Relaxed point defects in CaSrMgP2 (Cmc21)

Each is one defect in a periodic cell, named by the atoms that it adds and removes. Nearby atoms may have rearranged, and its site needn't be the most stable one. Unless it was free, the lattice is the bulk crystal's, which may come from another functional.

P in place of one Sr atom (Ca10Mg10P21Sr9, charge -3), relaxed in r2SCAN:
50
Lattice="-2.1146 -7.8414 -7.6287 2.1146 -7.8414 7.6287 -8.4582 0 7.6287" pbc="T T T"
Mg -2.872 -8.068 -5.672
P -4.177 -8.785 -3.533
P -2.214 -4.9 -2.811
Mg -4.203 -6.356 -2.493
Sr -6.328 -8.617 -1.338
Sr -2.096 -8.497 -1.298
Ca -0.119 -12.604 -0.085
Ca -2.154 -4.565 -0.03
P -8.41 -7.026 0.087
P -4.28 -6.931 0.206
P -0.065 -6.877 0.291
P -6.383 -10.708 0.806
P -2.178 -10.653 0.777
P -4.409 -2.915 0.787
P -0.027 -2.719 0.879
Mg -0.052 -9.37 1.334
Mg -4.291 -9.413 1.398
Mg -8.508 -9.382 1.484
P -9.44 -6.239 1.951
Sr -6.393 -7.13 2.446
Sr -2.173 -7.178 2.495
Ca -2.155 -11.089 3.619
Ca -4.26 -3.214 3.561
Ca -6.377 -11.065 3.704
Ca -0.046 -3.186 3.666
P -0.058 -8.847 3.936
P -4.262 -8.828 4.005
P -8.432 -9.02 4.102
P -4.264 -13 4.475
Mg -8.718 -6.448 4.534
P -8.501 -12.951 4.569
P -6.407 -5.122 4.631
P -2.162 -5.033 4.58
Mg -6.398 -14.228 5.085
Mg -4.24 -6.321 5.216
Mg -0.043 -6.348 5.165
Sr -2.105 -8.684 6.344
Sr -6.459 -8.368 6.258
Ca -4.274 -12.525 7.338
Ca -6.49 -4.657 7.465
Ca -2.139 -4.716 7.487
P -0.073 -6.873 7.669
P -4.234 -6.916 7.804
P -6.422 -10.608 8.209
Mg -4.329 -9.457 8.949
Sr -2.014 -7.43 10.008
Sr -6.369 -7.196 10.09
Ca -6.505 -11.359 10.969
P -4.267 -8.869 11.603
Sr -6.451 -8.734 13.846

P in place of one Sr atom (Ca10Mg10P21Sr9, charge -5), relaxed in r2SCAN:
50
Lattice="-2.1146 -7.8414 -7.6287 2.1146 -7.8414 7.6287 -8.4582 0 7.6287" pbc="T T T"
Mg -2.685 -8.157 -5.489
P -2.148 -5.838 -4.505
P -4.199 -9.087 -3.575
Mg -3.841 -5.873 -2.477
P -2.167 -3.688 -2.07
Sr -6.202 -8.504 -1.466
Sr -2.116 -8.549 -1.535
P -8.402 -7.085 -0.01
P -4.217 -6.905 0.13
P -0.117 -6.834 0.078
Ca -0.023 -12.981 0.267
Ca -2.172 -4.428 0.475
P -6.296 -10.758 0.639
P -2.165 -10.68 0.558
P -4.565 -3.01 0.927
P 0.14 -2.828 0.956
Mg -0.064 -9.368 1.118
Mg -8.385 -9.413 1.33
Mg -4.273 -9.428 1.271
Sr -2.186 -7.269 2.401
Sr -6.528 -7.085 2.466
Ca -1.965 -11.223 3.338
Ca -6.36 -11.135 3.591
P -0.015 -8.75 3.649
Ca 0.069 -3.286 3.681
Ca -4.324 -3.239 3.661
P -8.421 -9.015 3.886
P -4.273 -8.882 3.899
P -4.183 -13.049 4.428
P -2.15 -5.142 4.451
P -8.453 -12.995 4.571
P -6.438 -5.109 4.644
Mg -6.391 -14.332 5.098
Mg -0.008 -6.447 5.091
Mg -4.194 -6.442 5.155
Mg -8.948 -5.765 5.209
Sr -6.509 -8.393 6.113
Sr -1.959 -9.082 6.251
Ca -4.334 -12.588 7.282
Ca -2.087 -4.814 7.356
Ca -6.373 -4.666 7.436
P -0.073 -7.07 7.574
P -4.216 -6.999 7.716
P -6.464 -10.669 8.119
Mg -4.392 -9.461 8.917
Sr -1.893 -7.552 9.989
Sr -6.348 -7.139 10.012
Ca -6.611 -11.15 10.962
P -4.317 -8.878 11.525
Sr -6.528 -8.989 13.844

P in place of one Sr atom (Ca10Mg10P21Sr9, charge +2, atomic moments summing to 0.5 μB), loosely relaxed in r2SCAN:
50
Lattice="-2.1146 -7.8414 -7.6287 2.1146 -7.8414 7.6287 -8.4582 0 7.6287" pbc="T T T"
P -2.105 -7.367 -4.265
P -3.905 -8.549 -3.772
P -2.102 -5.334 -3.362
Mg -4.282 -6.252 -2.385
Sr -6.344 -8.582 -1.354
Sr -2.108 -8.609 -1.234
Ca -2.111 -4.669 -0.088
Ca 0.014 -12.755 0.114
P -8.373 -6.902 0.056
P -4.212 -6.885 0.13
P -0.013 -6.915 0.156
P -0.002 -2.861 0.666
P -2.149 -10.693 0.798
P -6.413 -10.596 0.804
P -4.153 -2.784 0.762
Mg -1.965 -1.382 1.244
Mg -8.616 -9.219 1.257
Mg 0.004 -9.463 1.38
Mg -4.274 -9.397 1.379
Sr -6.39 -7.069 2.397
Sr -2.122 -7.201 2.48
Ca -4.34 -3.298 3.526
Ca 0.016 -3.288 3.513
Ca -6.28 -11.135 3.573
Ca -2.185 -11.015 3.577
P -8.763 -8.544 3.875
P 0.005 -8.892 3.967
P -4.339 -8.776 3.956
P -2.146 -4.973 4.505
P -8.444 -12.83 4.614
P -4.199 -12.845 4.553
P -6.355 -5.018 4.59
Mg -6.309 -14.124 5.174
Mg -4.243 -6.31 5.169
Mg -0.014 -6.245 5.195
Mg -8.394 -6.243 5.279
Sr -6.342 -8.572 6.313
Sr -2.121 -8.573 6.254
Ca -4.241 -12.457 7.403
Ca -2.13 -4.64 7.387
Ca -6.291 -4.623 7.46
P -0.072 -6.89 7.685
P -4.25 -6.896 7.76
P -6.311 -10.668 8.398
Mg -4.188 -9.362 8.962
Sr -2.075 -7.059 10.005
Sr -6.331 -7.144 10.103
Ca -6.243 -11.004 11.201
P -4.118 -8.778 11.549
Sr -6.332 -8.5 13.859

P in place of one Sr atom (Ca10Mg10P21Sr9, charge -2, atomic moments summing to 0.5 μB), relaxed in r2SCAN:
50
Lattice="-2.1146 -7.8414 -7.6287 2.1146 -7.8414 7.6287 -8.4582 0 7.6287" pbc="T T T"
Mg -2.981 -8.218 -5.737
P -4.208 -8.803 -3.554
P -2.199 -4.885 -2.864
Mg -4.19 -6.356 -2.537
Sr -6.325 -8.619 -1.368
Sr -2.136 -8.539 -1.321
Ca -2.191 -4.556 -0.064
Ca -0.118 -12.67 -0.015
P -8.401 -7.003 0.043
P -4.276 -6.932 0.182
P -0.046 -6.891 0.177
P -6.396 -10.679 0.8
P -2.183 -10.667 0.779
P -4.407 -2.897 0.776
P -0.028 -2.75 0.852
Mg -0.058 -9.397 1.334
Mg -4.293 -9.394 1.383
Mg -8.529 -9.366 1.453
P -9.366 -6.575 2.004
Sr -2.169 -7.16 2.465
Sr -6.377 -7.089 2.472
Ca -4.235 -3.203 3.548
Ca -2.163 -11.069 3.622
Ca -6.368 -11.051 3.652
Ca -0.073 -3.197 3.653
P -0.052 -8.808 3.921
P -8.468 -8.894 4.048
P -4.266 -8.818 3.994
P -4.268 -12.998 4.467
P -8.504 -12.89 4.596
P -6.372 -5.056 4.637
P -2.166 -5.04 4.576
Mg -6.41 -14.208 5.038
Mg -8.603 -6.327 4.96
Mg -4.246 -6.325 5.222
Mg -0.046 -6.328 5.163
Sr -2.109 -8.671 6.339
Sr -6.409 -8.487 6.272
Ca -4.238 -12.523 7.322
Ca -2.146 -4.709 7.48
Ca -6.442 -4.636 7.457
P -0.077 -6.876 7.672
P -4.266 -6.931 7.801
P -6.442 -10.7 8.285
Mg -4.343 -9.476 8.969
Sr -2.047 -7.421 9.998
Sr -6.39 -7.15 10.082
Ca -6.451 -11.235 11.1
P -4.302 -8.852 11.591
Sr -6.449 -8.702 13.847

P in place of one Sr atom (Ca10Mg10P21Sr9, charge -4, atomic moments summing to 0.4 μB), relaxed in r2SCAN:
50
Lattice="-2.1146 -7.8414 -7.6287 2.1146 -7.8414 7.6287 -8.4582 0 7.6287" pbc="T T T"
Mg -2.671 -8.031 -5.493
P -2.118 -5.605 -4.579
P -4.159 -8.863 -3.526
Mg -3.987 -6.237 -2.709
P -2.186 -4.188 -2.307
Sr -2.126 -8.573 -1.36
Sr -6.267 -8.54 -1.413
P -8.437 -7.058 0.002
P -0.076 -6.89 0.119
Ca -0.016 -12.858 0.184
P -4.247 -6.951 0.183
Ca -2.17 -4.557 0.332
P -2.182 -10.689 0.639
P -6.353 -10.747 0.705
P -4.461 -2.967 0.883
P 0.054 -2.781 0.928
Mg -0.035 -9.422 1.216
Mg -8.444 -9.38 1.347
Mg -4.295 -9.436 1.319
Sr -2.169 -7.279 2.442
Sr -6.458 -7.095 2.429
Ca -2.048 -11.223 3.408
Ca -6.373 -11.101 3.615
Ca -4.293 -3.224 3.621
Ca 0.021 -3.208 3.672
P -0.005 -8.779 3.764
P -4.271 -8.885 3.941
P -8.508 -8.841 3.924
P -4.219 -13.056 4.392
P -2.155 -5.092 4.474
P -8.459 -12.936 4.557
P -6.409 -5.105 4.61
Mg -8.787 -6.14 4.982
Mg -6.385 -14.293 5.09
Mg -0.003 -6.379 5.114
Mg -4.208 -6.413 5.163
Sr -6.47 -8.44 6.159
Sr -1.985 -8.97 6.26
Ca -4.244 -12.589 7.262
Ca -2.108 -4.793 7.397
Ca -6.445 -4.658 7.422
P -0.058 -7 7.597
P -4.215 -6.997 7.719
P -6.419 -10.687 8.155
Mg -4.354 -9.485 8.914
Sr -1.943 -7.544 9.943
Sr -6.344 -7.148 10.028
Ca -6.518 -11.165 11.019
P -4.298 -8.886 11.531
Sr -6.462 -8.842 13.866

P in place of one Ca atom (Ca9Mg10P21Sr10, charge +3), loosely relaxed in r2SCAN:
50
Lattice="-2.1146 -7.8414 -7.6287 2.1146 -7.8414 7.6287 -8.4582 0 7.6287" pbc="T T T"
Sr -2.058 -6.861 -5.292
P -4.179 -8.686 -3.701
P -2.097 -4.977 -3.019
Mg -4.209 -6.275 -2.439
Sr -2.039 -8.539 -1.45
Sr -6.315 -8.595 -1.384
P -1 -12.857 -0.414
Ca -2.062 -4.636 -0.204
P -4.162 -6.999 0.127
P 0.037 -6.933 0.141
P -8.362 -6.954 0.188
P -1.869 -11.053 0.505
P -6.348 -10.69 0.793
P -4.159 -2.8 0.79
P 0.034 -2.822 0.774
Mg 0.122 -9.451 1.269
Mg -4.302 -9.359 1.317
Mg -8.463 -9.343 1.392
Mg -2.062 -1.674 1.516
Sr -2.109 -7.044 2.391
Sr -6.324 -7.09 2.457
Ca -2.08 -11.097 3.573
Ca -4.277 -3.157 3.621
Ca -0.023 -3.091 3.648
Ca -6.253 -10.914 3.661
P -8.429 -8.764 3.944
P -4.159 -8.821 3.854
P -0.016 -8.777 3.898
P -2.151 -4.942 4.492
P -4.239 -12.79 4.638
P -6.313 -5.008 4.571
Mg -0.205 -6.391 5.007
Mg -4.201 -6.306 5.104
P -8.658 -12.833 5.167
Mg -8.421 -6.284 5.154
Mg -6.314 -14.071 5.364
Sr -2.171 -8.733 6.185
Sr -6.303 -8.573 6.269
Ca -2.298 -4.655 7.334
Ca -6.344 -4.633 7.382
Ca -4.245 -12.442 7.505
P -4.141 -6.92 7.72
P -0.137 -6.716 7.672
P -6.189 -10.573 8.443
Mg -4.141 -9.322 9.016
Sr -6.326 -7.12 10.073
Sr -2.128 -7.046 10.156
Ca -6.297 -11.019 11.229
P -4.244 -8.663 11.628
Sr -6.33 -8.546 13.894

P in place of one Ca atom (Ca9Mg10P21Sr10, charge -1), loosely relaxed in r2SCAN:
50
Lattice="-2.1146 -7.8414 -7.6287 2.1146 -7.8414 7.6287 -8.4582 0 7.6287" pbc="T T T"
Sr -2.045 -6.231 -5.694
P -4.167 -8.715 -3.693
P -2.094 -4.935 -2.99
Mg -4.173 -6.303 -2.475
Sr -6.269 -8.652 -1.343
Sr -2.093 -8.586 -1.327
P -1.041 -12.834 -0.763
Ca -2.077 -4.659 -0.147
P -8.279 -7.044 0.138
P -4.228 -6.899 0.146
P 0.027 -6.93 0.15
P 0.041 -2.849 0.732
P -6.358 -10.746 0.822
P -4.14 -2.752 0.782
P -2.194 -10.555 0.932
Mg 0.046 -9.557 1.368
Mg -4.314 -9.409 1.432
Mg -8.488 -9.345 1.394
Mg -1.973 -1.504 1.431
Sr -2.136 -7.258 2.376
Sr -6.35 -7.131 2.493
Ca -4.222 -3.155 3.59
Ca 0.01 -3.143 3.626
Ca -6.358 -11.007 3.681
Ca -2.146 -10.977 3.69
P -8.456 -8.804 3.984
P -4.27 -8.78 4.014
P 0.007 -8.797 3.973
P -2.18 -5.022 4.412
P -4.208 -12.827 4.616
P -6.347 -5.01 4.582
P -8.496 -13.035 4.752
Mg -0.158 -6.368 4.972
Mg -8.479 -6.33 5.15
Mg -4.24 -6.305 5.165
Mg -6.255 -14.144 5.291
Sr -6.347 -8.606 6.339
Sr -2.164 -8.608 6.262
Ca -1.956 -4.582 7.29
Ca -6.33 -4.681 7.421
Ca -4.191 -12.508 7.486
P -0.084 -6.883 7.607
P -4.198 -6.9 7.774
P -6.234 -10.68 8.491
Mg -4.176 -9.363 9.018
Sr -6.331 -7.174 10.091
Sr -2.097 -7.062 10.091
Ca -6.274 -10.972 11.322
P -4.171 -8.751 11.61
Sr -6.301 -8.476 13.896

P in place of one Ca atom (Ca9Mg10P21Sr10, charge -3), relaxed in r2SCAN:
50
Lattice="-2.1146 -7.8414 -7.6287 2.1146 -7.8414 7.6287 -8.4582 0 7.6287" pbc="T T T"
P -4.268 -8.94 -3.607
P -2.142 -5.039 -3.133
Mg -4.132 -6.473 -2.565
Sr -6.405 -8.539 -1.367
Sr -2.088 -8.858 -1.329
Ca -2.128 -4.755 -0.263
P -0.057 -7.056 0.157
P -8.4 -7.014 0.199
P -4.195 -6.991 0.153
P -0.034 -2.902 0.647
P -6.405 -10.672 0.804
P -4.151 -2.888 0.766
P -2.225 -10.773 0.975
Sr -0.041 -13.096 1.236
Mg -0.056 -9.544 1.369
Mg -4.294 -9.438 1.427
Mg -8.616 -9.314 1.42
Mg -1.988 -1.448 1.426
Sr -6.394 -7.189 2.491
Sr -2.109 -7.198 2.484
Ca -0.028 -3.241 3.516
Ca -6.46 -11.005 3.743
Ca -4.23 -3.255 3.655
Ca -2.215 -11.04 3.78
P -8.506 -8.847 3.947
Ca -8.418 -3.241 3.875
P -4.238 -8.797 4.021
P -0.039 -8.849 4.029
P -4.193 -12.976 4.637
P -2.153 -5.081 4.627
P -6.386 -5.165 4.698
Mg -8.595 -6.477 5.039
Mg -4.247 -6.38 5.233
Mg 0.012 -6.286 5.21
Mg -6.541 -13.615 5.598
Sr -6.383 -8.597 6.289
Sr -2.101 -8.6 6.317
P -7.189 -11.347 6.76
Ca -4.223 -12.524 7.436
Ca -2.164 -4.721 7.504
Ca -6.376 -4.757 7.582
P -4.227 -6.983 7.836
P -0.113 -6.994 7.765
P -6.252 -10.718 8.7
Mg -4.108 -9.477 9.046
Sr -6.338 -7.399 10.096
Sr -2.151 -7.196 10.195
P -4.226 -9.002 11.591
P -6.455 -5.13 11.848
Sr -6.313 -8.494 13.918

P in place of one Ca atom (Ca9Mg10P21Sr10, charge +2, atomic moments summing to 0.5 μB), loosely relaxed in r2SCAN:
50
Lattice="-2.1146 -7.8414 -7.6287 2.1146 -7.8414 7.6287 -8.4582 0 7.6287" pbc="T T T"
Sr -2.111 -6.912 -5.116
P -4.202 -8.689 -3.675
P -2.12 -4.922 -2.971
Mg -4.244 -6.214 -2.423
Sr -6.305 -8.588 -1.399
Sr -2.141 -8.465 -1.309
Ca -2.125 -4.648 -0.128
P -8.697 -6.89 -0.003
P 0.009 -6.881 0.167
P -4.361 -6.815 0.155
P -6.425 -10.58 0.817
P -2.236 -10.594 0.752
P -4.151 -2.696 0.755
P 0.016 -2.926 0.879
Mg -0.012 -9.531 1.233
Mg -4.292 -9.324 1.38
Mg -2.009 -1.587 1.449
Mg -8.558 -9.448 1.498
Sr -2.133 -7.169 2.394
Sr -6.384 -7.067 2.49
Ca -2.134 -10.989 3.55
Ca -4.246 -3.165 3.576
Ca -6.272 -10.889 3.701
Ca -0.083 -3.078 3.77
P -0.004 -8.784 3.915
P -8.5 -8.726 3.979
P -4.265 -8.721 3.972
P -4.241 -12.805 4.54
P -2.118 -5.003 4.522
P -6.351 -4.963 4.585
P -8.469 -12.957 5.012
Mg -0.095 -6.391 5.034
Mg -6.248 -14.197 5.06
Mg -4.226 -6.259 5.156
Mg -8.468 -6.223 5.24
Sr -2.152 -8.582 6.192
Sr -6.341 -8.484 6.295
P -8.473 -13.643 7.105
Ca -4.188 -12.327 7.381
Ca -6.311 -4.642 7.427
Ca -2.155 -4.507 7.366
P 0.221 -6.911 7.613
P -4.138 -6.82 7.773
P -6.229 -10.579 8.365
Mg -4.171 -9.296 8.96
Sr -6.364 -7.188 10.05
Sr -2.057 -7.069 10.057
Ca -6.334 -11.065 11.106
P -4.19 -8.732 11.569
Sr -6.335 -8.906 13.774

P in place of one Ca atom (Ca9Mg10P21Sr10, charge -2, atomic moments summing to 0.4 μB), loosely relaxed in r2SCAN:
50
Lattice="-2.1146 -7.8414 -7.6287 2.1146 -7.8414 7.6287 -8.4582 0 7.6287" pbc="T T T"
P -4.261 -8.906 -3.594
P -2.107 -5.033 -3.132
Mg -4.107 -6.445 -2.549
Sr -2.086 -8.855 -1.324
Sr -6.302 -8.61 -1.303
Ca -2.116 -4.734 -0.246
P -8.362 -6.972 0.132
P -4.189 -6.969 0.176
P -0.024 -7.049 0.154
P -0.016 -2.916 0.701
P -6.38 -10.689 0.809
P -4.16 -2.849 0.829
Sr 0.022 -12.945 1.047
P -2.193 -10.712 1.06
Mg -8.597 -9.313 1.405
Mg -1.974 -1.447 1.449
Mg -0.023 -9.49 1.473
Mg -4.27 -9.415 1.461
Sr -6.366 -7.159 2.497
Sr -2.116 -7.192 2.5
Ca -6.35 -11.051 3.621
Ca -0.082 -3.21 3.581
Ca -4.2 -3.229 3.681
Ca -2.158 -11.011 3.832
P -8.434 -8.848 3.936
Ca -8.401 -3.177 3.857
P -4.263 -8.805 4.055
P 0 -8.8 4.063
P -2.156 -5.093 4.644
P -4.197 -12.906 4.651
P -6.362 -5.093 4.653
Mg -8.541 -6.446 5.095
Mg -6.298 -14.174 5.24
Mg -4.281 -6.394 5.261
Mg -0.012 -6.291 5.257
P -8.684 -11.349 5.742
Sr -6.421 -8.814 6.35
Sr -2.121 -8.583 6.355
Ca -4.18 -12.566 7.496
Ca -6.364 -4.752 7.512
Ca -2.111 -4.685 7.501
P -4.252 -6.977 7.848
P -0.082 -6.961 7.775
P -6.256 -10.693 8.691
Mg -4.158 -9.447 9.104
Sr -6.35 -7.318 10.08
Sr -2.079 -7.159 10.146
P -4.201 -8.793 11.684
P -6.337 -5.155 11.97
Sr -6.344 -8.525 13.99

P in place of one Mg atom (Ca10Mg9P21Sr10, charge +1), relaxed in r2SCAN:
50
Lattice="-2.1146 -7.8414 -7.6287 2.1146 -7.8414 7.6287 -8.4582 0 7.6287" pbc="T T T"
Sr -2.112 -7.196 -5.198
P -4.23 -8.814 -3.674
P -2.142 -5.067 -3.147
Mg -4.198 -6.375 -2.485
Sr -6.324 -8.579 -1.373
Sr -1.974 -8.518 -1.325
Ca -2.078 -4.6 -0.299
Ca -6.231 -4.798 -0.184
P -8.426 -6.87 0.146
P -4.18 -6.942 0.132
P -4.314 -2.807 0.737
P -6.252 -10.669 0.761
P 0.008 -2.722 0.75
P -1.824 -10.551 0.999
Mg -2.155 -1.537 1.343
Mg -8.412 -9.381 1.357
Mg -4.175 -9.355 1.412
P -0.018 -9.48 1.792
Sr -1.958 -7.176 2.337
Sr -6.307 -7.158 2.446
Ca -6.329 -11.024 3.62
Ca -4.228 -3.194 3.58
Ca -0.001 -3.167 3.574
Ca -8.436 -3.226 3.734
Ca -2.146 -11.109 3.756
P -8.427 -8.798 3.943
P -0.009 -9.062 4.048
P -4.203 -8.795 3.97
P -2.106 -5.051 4.536
P -6.292 -5.012 4.475
P -8.469 -12.883 4.565
P -4.235 -12.895 4.622
Mg -6.353 -14.162 5.149
Mg -4.231 -6.34 5.093
Mg -8.441 -6.226 5.081
Mg -0.007 -6.2 5.235
Sr -6.439 -8.493 6.3
Sr -2.174 -8.546 6.274
Ca -6.369 -4.59 7.342
Ca -2.248 -4.779 7.389
Ca -8.425 -12.532 7.46
P -8.443 -6.555 7.581
P -0.034 -6.877 7.75
P -4.266 -6.909 7.764
P -6.629 -10.506 8.61
Mg -4.277 -9.338 9.044
Sr -6.507 -7.173 9.978
Sr -2.139 -7.122 10.102
P -4.264 -8.767 11.592
Sr -6.32 -8.5 13.908

Sr in place of one P atom (Ca10Mg10P19Sr11, charge +1, atomic moments summing to 0.5 μB), relaxed in r2SCAN:
50
Lattice="-2.1146 -7.8414 -7.6287 2.1146 -7.8414 7.6287 -8.4582 0 7.6287" pbc="T T T"
Sr -2.097 -6.884 -5.107
P -4.197 -8.712 -3.683
Mg -4.185 -6.207 -2.45
Sr -2.101 -3.637 -1.692
Sr -6.337 -8.455 -1.394
Sr -2.108 -8.449 -1.343
P -8.466 -6.884 0.128
P -4.22 -6.884 0.224
P -0.005 -6.957 0.264
P -2.182 -10.644 0.647
P -6.411 -10.677 0.657
P -4.107 -2.821 0.739
P -0.075 -2.845 0.698
Mg -4.352 -9.395 1.245
Ca -2.097 -4.895 1.215
Mg -8.506 -9.347 1.315
Mg 0.074 -9.619 1.354
Mg -2.069 -1.413 1.365
Sr -6.38 -7.096 2.446
Sr -2.07 -7.665 2.501
Ca -2.412 -11.17 3.401
Ca -6.414 -11.032 3.563
Ca -4.238 -3.086 3.674
Ca 0.072 -3.073 3.664
P -4.311 -8.887 3.937
P -8.496 -8.756 3.915
P 0.059 -9.129 4.019
P -2.097 -5.14 4.243
P -8.499 -12.905 4.519
P -4.308 -12.9 4.561
P -6.288 -5.019 4.575
Mg -4.225 -6.346 5.049
Mg -6.376 -14.123 5.131
Mg -0.005 -6.316 5.122
Mg -8.497 -6.204 5.204
Sr -6.388 -8.533 6.227
Sr -2.175 -8.546 6.248
Ca -2.153 -4.642 7.259
Ca -8.461 -12.525 7.387
Ca -4.147 -12.498 7.367
Ca -6.367 -4.686 7.408
P -4.214 -6.884 7.695
P -0.016 -6.872 7.694
P -6.232 -10.684 8.247
Mg -4.161 -9.346 8.882
Sr -6.343 -7.186 10.039
Sr -2.103 -7.05 10.046
Ca -6.049 -11.056 11.031
P -4.198 -8.777 11.511
Sr -6.265 -8.483 13.876

Sr in place of one P atom (Ca10Mg10P19Sr11, charge +5), relaxed in r2SCAN:
50
Lattice="-2.1146 -7.8414 -7.6287 2.1146 -7.8414 7.6287 -8.4582 0 7.6287" pbc="T T T"
Sr -2.1 -7.027 -5.299
P -4.187 -8.679 -3.713
Mg -4.498 -6.528 -2.379
Sr -6.457 -8.625 -1.374
Sr -2.08 -3.747 -1.44
Sr -2.092 -8.573 -1.326
P -8.453 -6.892 0.092
P -4.151 -6.832 0.135
P -0.056 -6.845 0.154
P -6.399 -10.681 0.706
P -2.169 -10.708 0.68
P -4.116 -2.819 0.689
P -0.089 -2.795 0.707
Mg -4.334 -9.375 1.218
Mg -8.485 -9.346 1.287
Mg -2.123 -1.383 1.304
Mg 0.054 -9.729 1.387
Ca -2.106 -4.843 1.402
Sr -6.366 -7.046 2.379
Sr -2.016 -7.667 2.519
Ca -2.539 -10.974 3.426
Ca -6.401 -11.017 3.534
Ca -4.265 -3.049 3.618
Ca 0.075 -3.047 3.636
P -4.346 -8.8 3.881
P -8.509 -8.675 3.919
P 0.009 -9.444 4.049
P -2.13 -5.116 4.287
P -8.452 -12.878 4.458
P -4.195 -12.827 4.601
P -6.38 -4.95 4.571
Mg -6.315 -14.115 5.121
Mg -4.293 -6.336 5.066
Mg 0.006 -6.095 5.225
Mg -8.157 -6.509 5.266
Sr -2.151 -8.482 6.214
Sr -6.287 -8.717 6.263
Ca -8.403 -12.509 7.29
Ca -2.212 -4.623 7.271
Ca -4.164 -12.498 7.424
Ca -6.356 -4.657 7.452
P -4.252 -6.897 7.669
P -0.009 -6.826 7.692
P -6.244 -10.74 8.338
Mg -4.141 -9.305 8.862
Sr -6.361 -7.164 9.99
Sr -2.121 -6.958 9.991
Ca -5.916 -10.866 11.068
P -4.166 -8.685 11.475
Sr -6.302 -8.443 13.835

Sr in place of one P atom (Ca10Mg10P19Sr11, charge -1, atomic moments summing to 0.5 μB), relaxed in r2SCAN:
50
Lattice="-2.1146 -7.8414 -7.6287 2.1146 -7.8414 7.6287 -8.4582 0 7.6287" pbc="T T T"
Sr -2.091 -6.892 -5.036
P -4.215 -8.779 -3.661
Mg -4.167 -6.134 -2.521
Sr -2.135 -3.617 -1.746
Sr -6.326 -8.432 -1.39
Sr -2.095 -8.402 -1.381
P -8.491 -6.918 0.121
P -4.208 -6.875 0.222
P -0.001 -6.954 0.275
P -6.416 -10.687 0.636
P -2.186 -10.629 0.6
P -0.071 -2.866 0.761
P -4.11 -2.824 0.81
Mg -4.353 -9.399 1.221
Ca -2.098 -4.885 1.207
Mg -8.519 -9.365 1.331
Mg 0.086 -9.659 1.372
Mg -2.054 -1.443 1.393
Sr -6.387 -7.099 2.419
Sr -2.066 -7.676 2.491
Ca -2.458 -11.233 3.377
Ca -8.128 -3.284 3.404
Ca -6.447 -11.077 3.558
Ca -4.214 -3.121 3.694
Ca 0.047 -3.096 3.689
P -4.327 -8.915 3.904
P -8.466 -8.812 3.908
P 0.074 -9.071 4
P -2.062 -5.168 4.246
P -8.523 -12.927 4.529
P -4.406 -12.934 4.528
P -6.19 -5.08 4.545
Mg -4.165 -6.39 5.026
Mg -6.425 -14.162 5.14
Mg -0.001 -6.376 5.112
Mg -8.521 -6.083 5.177
Sr -2.161 -8.657 6.227
Sr -6.403 -8.503 6.213
Ca -2.141 -4.677 7.246
Ca -4.104 -12.475 7.306
Ca -6.406 -4.669 7.347
Ca -8.473 -12.561 7.413
P -4.194 -6.914 7.675
P -0.016 -6.91 7.682
P -6.212 -10.679 8.21
Mg -4.157 -9.354 8.891
Sr -6.331 -7.182 10.033
Sr -2.082 -7.083 10.036
P -4.183 -8.8 11.518
Sr -6.274 -8.596 13.873

Sr in place of one P atom (Ca10Mg10P19Sr11, charge -3), relaxed in r2SCAN:
50
Lattice="-2.1146 -7.8414 -7.6287 2.1146 -7.8414 7.6287 -8.4582 0 7.6287" pbc="T T T"
Sr -2.098 -6.909 -4.98
P -4.189 -8.841 -3.668
Mg -4.002 -5.983 -2.328
Sr -2.113 -3.37 -1.952
Sr -2.08 -8.46 -1.368
Sr -6.29 -8.417 -1.412
P -8.481 -6.925 0.134
P 0.012 -7.008 0.296
P -4.274 -6.94 0.287
P -2.217 -10.64 0.637
P -6.421 -10.694 0.671
Ca -2.123 -4.949 0.714
P -0.058 -2.853 0.732
P -4.129 -2.791 0.801
Mg -8.526 -9.379 1.344
Mg -4.365 -9.389 1.255
Mg -2.048 -1.473 1.386
Mg 0.064 -9.672 1.454
Sr -2.102 -7.56 2.496
Sr -6.44 -7.108 2.483
Ca -2.52 -11.223 3.401
Ca -8.082 -3.274 3.376
Ca -6.458 -11.078 3.597
Ca -0.004 -3.148 3.631
Ca -4.165 -3.143 3.651
P -8.487 -8.862 3.918
P -4.327 -8.908 3.936
P 0.088 -8.861 3.988
P -2.065 -5.134 4.299
P -4.376 -12.964 4.558
P -8.51 -12.901 4.585
P -6.202 -5.077 4.561
Mg -4.162 -6.356 5.061
Mg -0.005 -6.353 5.133
Mg -6.419 -14.162 5.162
Mg -8.671 -5.938 5.271
Sr -2.15 -8.643 6.237
Sr -6.428 -8.445 6.212
Ca -4.074 -12.437 7.313
Ca -2.154 -4.655 7.259
Ca -6.418 -4.636 7.325
Ca -8.47 -12.568 7.502
P -4.192 -6.882 7.7
P -0.004 -6.916 7.708
P -6.207 -10.636 8.195
Mg -4.153 -9.315 8.882
Sr -6.338 -7.141 10.061
Sr -2.031 -7.102 10.088
P -4.174 -8.79 11.522
Sr -6.279 -8.586 13.874
